Relaxed surfaces of CoNi4Be5 (R-3m)

Miller indices refer to the conventional cell with roughly a = 3.7 Å, c = 22.4 Å. A slab's termination, or an adsorbate's site, needn't be the most stable one. Unless it was free, the lattice is the bulk crystal's, which may come from another functional.

A (11-20) slab with N added as an adsorbate (Be25Co5NNi20), relaxed in RPBE with the first 30 atoms held:
51
Lattice="6.4338 0 0 2.1446 7.5732 0 0 0 21.4491" pbc="T T F"
Co 0 0 5.819
Be 2.137 0.754 5.785
Ni 4.3 1.52 5.798
Be 6.448 2.249 5.759
Ni 2.147 3.036 5.805
Be 4.289 3.787 5.757
Ni 6.431 4.537 5.805
Be 2.13 5.324 5.759
Ni 4.278 6.053 5.798
Be 6.442 6.819 5.785
Co 3.217 0 7.603
Be 5.359 0.742 7.621
Ni 1.065 1.525 7.63
Be 3.213 2.249 7.605
Ni 5.361 3.039 7.617
Be 1.072 3.787 7.607
Ni 3.217 4.534 7.617
Be 5.365 5.324 7.605
Ni 7.513 6.048 7.63
Be 3.219 6.831 7.621
Co 0 0 9.475
Be 2.149 0.736 9.475
Ni 4.282 1.523 9.475
Be 6.424 2.254 9.475
Ni 2.141 3.032 9.475
Be 4.289 3.787 9.475
Ni 6.437 4.541 9.475
Be 2.154 5.319 9.475
Ni 4.297 6.05 9.475
Be 6.43 6.837 9.475
Be 5.364 0.737 11.294
Ni 1.077 1.545 11.328
Be 3.212 2.239 11.337
Ni 5.347 3.038 11.34
Be 1.074 3.779 11.318
Ni 3.219 4.534 11.331
Be 5.363 5.333 11.323
Ni 7.525 6.044 11.328
Be 3.217 6.848 11.327
Co 5.349 7.557 11.348
Co 6.403 0.06 13.102
Be 2.128 0.745 13.141
Ni 4.316 1.46 13.112
Ni 2.173 3.06 13.148
Ni 6.43 4.535 13.077
Be 6.456 2.28 13.181
Ni 4.24 6.022 13.154
Be 6.415 6.79 13.15
Be 4.429 3.663 13.417
Be 1.995 5.438 13.412
N 3.204 4.536 13.885
